Relaxed structures from a DFT study of the 180° domain wall on (010) in polar orthorhombic (Pca21) Hf0.964La0.018Ta0.018O2

They can include metastable forms and reference structures, such as a clean host or a free molecule. Learned potentials proposed many of the starting structures, and made any amorphous part.

The alloy with the wall at one place (Hf54LaO112Ta), relaxed in r2SCAN+rVV10:
168
Lattice="5.053 5.2381 0 -5.053 5.2381 0 0.1287 -0.0084 35.1528" pbc="T T T"
O -1.295 1.365 0.184
O -3.822 6.485 0.189
O 1.232 6.485 0.185
O -1.296 6.599 0.183
Hf 0.004 2.795 1.131
Hf -2.526 5.051 1.135
Hf 2.536 5.052 1.131
Hf 0.004 8.04 1.129
O 4.428 4.585 2.043
O 1.888 3.275 2.055
O -0.647 4.564 2.073
O 1.884 8.512 2.06
O -0.632 1.943 2.843
O 1.877 5.908 2.837
O -0.654 7.166 2.821
O -3.169 5.889 2.855
Hf 0.005 0.16 3.834
Hf 0.016 5.425 3.806
Hf -2.529 7.67 3.81
Hf 2.55 7.68 3.817
O -1.271 9.095 4.625
O 1.266 3.98 4.723
O -1.254 3.875 4.756
O -3.772 3.973 4.766
O 1.275 1.351 5.218
O -1.243 6.513 5.177
O 3.785 6.495 5.156
O 1.278 6.623 5.17
Hf 0.028 2.814 6.141
Hf 2.501 5.049 6.113
Hf -2.453 5.067 6.142
Hf 0.011 8.042 6.119
O 4.31 4.544 6.86
O -0.544 4.652 7.04
O 1.879 3.295 7.122
O -3.255 3.423 7.217
O -0.721 2.099 7.827
O 1.929 5.92 7.883
O -2.811 5.984 7.888
O -0.5 7.319 7.973
La -4.93 5.303 8.758
Hf 0.03 5.434 8.846
Hf 2.563 7.648 8.881
Hf -2.439 7.723 8.886
O 1.27 3.906 9.801
O -1.224 4.004 9.822
O 3.762 3.886 9.981
O 1.396 8.971 10.031
O -1.184 6.477 10.295
O 1.288 6.523 10.272
O 1.415 1.445 10.358
O 3.785 6.574 10.366
Hf 0.029 2.799 11.168
Hf -2.482 5.06 11.216
Hf 2.541 5.069 11.21
Hf 0.019 7.982 11.239
O -4.354 4.566 12.236
O 0.711 4.551 12.22
O -1.778 3.344 12.261
O 3.254 3.331 12.314
O 0.654 1.951 12.982
O -1.84 5.923 12.986
O 3.176 5.911 12.995
O 0.69 7.174 12.988
Hf -0.032 0.176 13.882
Hf -0.009 5.401 13.888
Hf -2.559 7.677 13.905
Hf 2.535 7.697 13.886
O 1.267 3.846 14.921
O -1.252 4.025 14.929
O 1.276 9.078 14.912
O 3.794 4.026 14.99
O 1.219 1.21 15.326
O -1.3 1.428 15.319
O 1.234 6.46 15.317
O -1.298 6.645 15.345
Hf -0.006 2.792 16.237
Hf -2.545 5.071 16.229
Hf 2.506 5.106 16.236
Hf 0.013 8.016 16.222
O -1.814 3.347 17.291
O 0.683 4.554 17.253
O 0.682 9.769 17.263
O 3.168 3.283 17.359
O 3.248 5.938 17.946
O 0.767 1.952 17.985
O -1.9 5.965 18.001
O 0.69 7.161 17.954
Hf -0.003 0.156 18.931
Hf -0.022 5.404 18.911
Ta -2.535 7.676 18.932
Hf 2.511 7.679 18.929
O 1.293 3.768 19.871
O -1.253 4.038 19.928
O 3.762 3.989 19.871
O 1.255 9.057 19.915
O -1.31 6.703 20.245
O 1.231 6.412 20.297
O -3.777 6.452 20.284
O 3.781 6.627 20.303
Hf -0.006 2.769 21.282
Hf -2.536 5.05 21.284
Hf 2.528 5.057 21.28
Hf 0.001 8.015 21.285
O 3.235 3.307 22.247
O 0.705 4.527 22.23
O 0.694 9.776 22.241
O -1.83 3.297 22.252
O -1.79 5.934 22.931
O 0.719 1.905 22.953
O 3.241 5.92 22.957
O 0.722 7.147 22.953
Hf 0.017 0.157 23.967
Hf 0.025 5.393 23.956
Hf -2.504 7.676 23.96
Hf 2.548 7.673 23.967
O 1.277 3.828 24.898
O -1.249 4.005 24.9
O 3.802 4.002 24.904
O 1.276 9.066 24.9
O -1.232 1.38 25.308
O -3.758 6.45 25.304
O 1.292 6.448 25.306
O -1.233 6.617 25.297
Hf 0.025 2.779 26.293
Hf -2.503 5.053 26.293
Hf 2.549 5.052 26.295
Hf 0.022 8.014 26.293
O -1.812 3.289 27.246
O 3.239 3.288 27.246
O 0.714 4.539 27.247
O 0.714 9.777 27.246
O 0.733 1.912 27.969
O -1.792 5.917 27.968
O 3.259 5.916 27.971
O 0.733 7.15 27.97
Hf 0.044 0.158 28.975
Hf 0.044 5.396 28.976
Hf -2.483 7.671 28.976
Hf 2.571 7.672 28.975
O 1.301 3.834 29.904
O -1.225 3.995 29.904
O 3.828 3.995 29.904
O 1.301 9.072 29.904
O -1.211 1.372 30.321
O -3.737 6.458 30.321
O 1.316 6.458 30.321
O -1.211 6.609 30.321
Hf 0.043 2.782 31.3
Hf -2.483 5.048 31.3
Hf 2.57 5.048 31.301
Hf 0.043 8.02 31.3
O -1.817 3.274 32.233
O 3.234 3.272 32.231
O 0.709 4.557 32.233
O 0.708 9.795 32.232
O 0.734 1.933 33.001
O -1.792 5.897 32.998
O 3.261 5.897 32.999
O 0.735 7.172 32.999
Hf 0.082 0.167 33.984
Hf 0.082 5.406 33.985
Hf -2.445 7.662 33.983
Hf 2.608 7.665 33.984
O -1.138 3.854 34.886
O -3.662 3.98 34.878
O 1.389 3.98 34.882
O -1.139 9.089 34.876

The alloy with the wall at one place (Hf54LaO112Ta), relaxed in r2SCAN+rVV10:
168
Lattice="5.053 5.2381 0 -5.053 5.2381 0 0.1287 -0.0084 35.1528" pbc="T T T"
O -1.23 1.364 0.18
O -3.757 6.486 0.186
O 1.298 6.486 0.181
O -1.231 6.599 0.18
Hf 0.068 2.795 1.129
Hf -2.462 5.051 1.135
Hf 2.599 5.052 1.13
Hf 0.067 8.039 1.129
O -0.564 9.822 2.043
O -3.108 3.274 2.061
O 1.947 3.277 2.057
O -0.586 4.562 2.073
O -0.574 1.943 2.841
O 1.937 5.908 2.836
O -0.594 7.166 2.82
O -3.11 5.89 2.852
Hf 0.064 0.16 3.833
Hf 0.076 5.423 3.806
Hf -2.469 7.67 3.81
Hf 2.61 7.68 3.817
O -1.212 9.093 4.627
O 1.326 3.984 4.734
O -1.194 3.872 4.76
O -3.713 3.977 4.767
O 1.331 1.36 5.214
O -1.187 6.507 5.175
O 3.842 6.489 5.155
O 1.336 6.624 5.168
Hf 0.082 2.814 6.144
Hf -2.404 5.068 6.145
Hf 2.557 5.055 6.121
Hf 0.068 8.037 6.119
O 4.354 4.53 6.87
O -0.508 4.647 7.06
O 1.909 3.313 7.156
O -3.206 3.418 7.217
O -0.683 2.091 7.815
O 1.996 5.934 7.889
O -2.799 5.986 7.875
O -0.458 7.297 7.957
La -4.913 5.31 8.772
Hf 0.122 5.422 8.847
Hf -2.376 7.702 8.886
Hf 2.632 7.693 8.892
O -1.109 3.892 9.829
O 1.386 4.021 9.861
O -3.571 3.889 10.015
O -1.201 8.982 10.04
O -1.092 6.437 10.274
O 1.381 6.573 10.279
O -3.569 6.685 10.347
O -1.196 1.349 10.394
Hf 0.134 2.797 11.201
Hf -2.36 5.074 11.232
Hf 2.659 5.069 11.232
Hf 0.159 7.979 11.257
O -3.092 3.328 12.328
O 1.934 3.356 12.311
O -0.561 4.541 12.258
O -0.545 9.787 12.269
O -0.493 1.95 13.009
O -3.035 5.925 12.999
O 1.996 5.928 12.99
O -0.54 7.155 12.996
Hf 0.187 0.171 13.897
Hf 0.183 5.399 13.92
Hf -2.363 7.69 13.918
Hf 2.713 7.685 13.918
O -1.101 3.846 14.938
O -1.104 9.077 14.934
O -3.628 4.021 14.951
O 1.428 4.017 15
O -1.062 1.222 15.35
O -1.056 6.455 15.348
O 1.465 6.643 15.34
O -3.582 6.645 15.374
Hf -2.338 5.066 16.249
Hf 0.18 8.032 16.247
Hf 0.162 2.775 16.256
Hf 2.726 5.092 16.257
O -0.465 9.812 17.243
O -3.02 3.317 17.279
O -0.473 4.551 17.261
O 2.098 3.264 17.353
O -0.487 1.939 18.014
O -2.969 5.949 18.048
O 2.008 5.913 17.996
O -0.572 7.21 18.03
Hf 0.163 0.154 18.947
Hf 0.155 5.417 18.949
Ta -2.377 7.656 18.96
Hf 2.697 7.669 18.955
O -1.177 9.164 19.834
O 1.409 3.815 19.859
O -1.129 3.986 19.9
O 1.382 9.102 19.894
O -1.089 1.202 20.342
O -1.138 6.5 20.314
O -3.603 6.637 20.3
O 1.416 6.592 20.338
Hf 0.11 2.786 21.273
Hf -2.409 5.038 21.277
Hf 2.642 5.04 21.274
Hf 0.12 8.022 21.273
O -1.76 3.271 22.218
O -4.29 4.569 22.204
O 0.764 4.561 22.196
O -1.749 8.519 22.215
O 0.774 1.928 22.97
O -1.752 5.903 22.974
O 3.287 5.898 22.981
O 0.766 7.172 22.981
Hf 0.102 0.161 23.96
Hf 0.106 5.399 23.957
Hf -2.419 7.67 23.959
Hf 2.63 7.669 23.965
O 1.363 3.838 24.884
O -1.163 3.995 24.89
O 3.89 3.994 24.892
O 1.362 9.077 24.888
O -1.147 1.375 25.307
O -3.674 6.458 25.304
O 1.378 6.457 25.308
O -1.146 6.612 25.305
Hf 0.109 2.78 26.285
Hf -2.418 5.052 26.285
Hf 2.634 5.051 26.287
Hf 0.108 8.018 26.287
O -1.733 3.288 27.238
O -4.26 4.542 27.238
O 0.794 4.542 27.238
O -1.734 8.526 27.238
O 0.807 1.915 27.966
O -1.719 5.915 27.966
O 3.334 5.915 27.967
O 0.807 7.153 27.967
Hf 0.12 0.159 28.97
Hf 0.12 5.397 28.97
Hf -2.407 7.672 28.971
Hf 2.647 7.672 28.97
O 1.376 3.835 29.898
O -1.151 3.995 29.899
O 3.902 3.996 29.898
O 1.376 9.073 29.899
O -1.136 1.372 30.316
O -3.663 6.459 30.317
O 1.391 6.459 30.316
O -1.136 6.609 30.316
Hf 0.117 2.783 31.296
Hf -2.41 5.048 31.295
Hf 2.643 5.048 31.296
Hf 0.116 8.021 31.296
O -1.745 3.274 32.229
O -4.274 4.558 32.228
O 0.78 4.558 32.229
O -1.747 8.51 32.227
O 0.803 1.933 32.997
O -1.723 5.898 32.994
O 3.33 5.898 32.995
O 0.804 7.171 32.995
Hf 0.149 0.167 33.98
Hf 0.149 5.405 33.981
Hf -2.378 7.663 33.98
Hf 2.675 7.665 33.98
O -1.072 3.854 34.884
O -3.597 3.98 34.877
O 1.455 3.98 34.88
O -1.073 9.089 34.875

The alloy with the wall at one place (Hf54LaO112Ta), relaxed in r2SCAN+rVV10:
168
Lattice="5.053 5.2381 0 -5.053 5.2381 0 0.1287 -0.0084 35.1528" pbc="T T T"
O -1.23 1.365 0.181
O -3.756 6.486 0.186
O 1.298 6.486 0.182
O -1.23 6.599 0.181
Hf 0.069 2.796 1.129
Hf -2.461 5.051 1.134
Hf 2.6 5.052 1.129
Hf 0.068 8.039 1.128
O -0.562 9.823 2.042
O -3.106 3.275 2.06
O 1.949 3.278 2.056
O -0.584 4.563 2.072
O -0.571 1.944 2.84
O 1.94 5.909 2.835
O -0.591 7.166 2.819
O -3.107 5.89 2.852
Hf 0.068 0.16 3.832
Hf 0.08 5.424 3.805
Hf -2.465 7.671 3.809
Hf 2.614 7.681 3.816
O -1.207 9.094 4.627
O 1.331 3.985 4.733
O -1.189 3.873 4.759
O -3.709 3.978 4.766
O -1.182 6.508 5.175
O 3.847 6.49 5.154
O -3.717 6.598 5.214
O 1.341 6.625 5.167
Hf 0.087 2.815 6.142
Hf -2.398 5.069 6.144
Hf 2.562 5.056 6.12
Hf 0.073 8.038 6.118
O 4.358 4.529 6.871
O -0.503 4.647 7.059
O 1.914 3.314 7.156
O -3.201 3.42 7.218
O -0.677 2.09 7.813
O 2.002 5.936 7.887
O -2.791 5.989 7.873
O -0.451 7.297 7.956
La -4.903 5.311 8.77
Hf 0.131 5.423 8.845
Hf -2.366 7.705 8.884
Hf 2.64 7.694 8.891
O -1.099 3.892 9.829
O 1.395 4.023 9.861
O -3.561 3.89 10.015
O -1.191 8.983 10.039
O -1.082 6.438 10.273
O 1.391 6.575 10.278
O -3.559 6.687 10.345
O -1.186 1.349 10.393
Hf 0.145 2.797 11.2
Hf -2.349 5.076 11.231
Hf 2.669 5.071 11.231
Hf 0.169 7.98 11.256
O -3.088 3.334 12.333
O 1.941 3.36 12.314
O -0.554 4.539 12.26
O -0.54 9.785 12.272
O -0.481 1.948 13.005
O -3.023 5.929 12.996
O 2.006 5.932 12.986
O -0.528 7.154 12.993
Hf 0.205 0.169 13.895
Hf 0.199 5.399 13.918
Hf -2.345 7.693 13.917
Hf 2.73 7.688 13.915
O -1.085 3.841 14.944
O -1.087 9.071 14.943
O -3.613 4.029 14.962
O 1.444 4.027 15.007
O -1.042 1.213 15.342
O -1.036 6.447 15.344
O 1.484 6.654 15.334
O -3.562 6.655 15.368
Hf 0.177 2.773 16.253
Hf -2.322 5.072 16.255
Hf 2.74 5.099 16.259
Hf 0.195 8.028 16.252
O -3.043 3.339 17.312
O -0.486 4.532 17.285
O -0.489 9.79 17.276
O 2.079 3.28 17.38
O -0.495 1.919 17.982
O 2.002 5.934 17.972
O -2.964 5.963 18.026
O -0.575 7.188 18.008
Hf 0.211 0.161 18.938
Hf 0.197 5.393 18.955
Ta -2.326 7.672 18.956
Hf 2.733 7.676 18.954
O -1.059 3.823 19.93
O -3.603 4.029 19.945
O 1.487 3.979 19.887
O -1.097 9.01 19.888
O -1.037 1.181 20.326
O -1.081 6.46 20.311
O 1.466 6.614 20.331
O -3.548 6.69 20.273
Hf 0.201 2.781 21.303
Hf -2.314 5.043 21.303
Hf 2.727 5.05 21.301
Hf 0.208 8.011 21.302
O -2.99 3.275 22.248
O 2.049 3.285 22.245
O -0.46 4.558 22.236
O -0.474 9.781 22.228
O -0.495 1.928 22.998
O -3.035 5.91 22.978
O 2.038 5.897 23.002
O -0.493 7.163 22.998
Hf 0.162 0.163 23.978
Hf 0.17 5.403 23.99
Hf -2.362 7.664 23.982
Hf 2.693 7.662 23.99
O 1.388 3.849 24.891
O -1.138 3.978 24.885
O 3.913 3.976 24.884
O 1.387 9.09 24.886
O -1.11 6.476 25.339
O 3.946 6.473 25.341
O -3.636 6.586 25.332
O 1.417 6.589 25.342
Hf 0.121 2.784 26.289
Hf -2.407 5.042 26.289
Hf 2.647 5.041 26.291
Hf 0.12 8.025 26.289
O -1.755 3.268 27.221
O -4.282 4.559 27.223
O 0.771 4.558 27.223
O -1.754 8.507 27.222
O 0.777 1.929 27.991
O -1.751 5.897 27.992
O 3.302 5.898 27.993
O 0.775 7.169 27.992
Hf 0.115 0.161 28.976
Hf 0.115 5.399 28.974
Hf -2.412 7.667 28.975
Hf 2.641 7.668 28.975
O 1.375 3.841 29.896
O -1.152 3.987 29.896
O 3.901 3.988 29.896
O 1.375 9.08 29.896
O -1.137 1.367 30.324
O -3.664 6.464 30.324
O 1.389 6.463 30.324
O -1.137 6.604 30.324
Hf 0.116 2.784 31.296
Hf -2.411 5.047 31.295
Hf 2.642 5.047 31.296
Hf 0.115 8.021 31.296
O -1.748 3.273 32.228
O -4.277 4.559 32.227
O 0.777 4.558 32.228
O -1.75 8.509 32.227
O 0.799 1.935 33
O -1.727 5.896 32.997
O 3.326 5.896 32.998
O 0.8 7.173 32.998
Hf 0.148 0.167 33.981
Hf 0.148 5.406 33.982
Hf -2.378 7.662 33.98
Hf 2.675 7.665 33.981
O -1.072 3.854 34.884
O -3.597 3.981 34.876
O 1.455 3.98 34.88
O -1.073 9.089 34.874
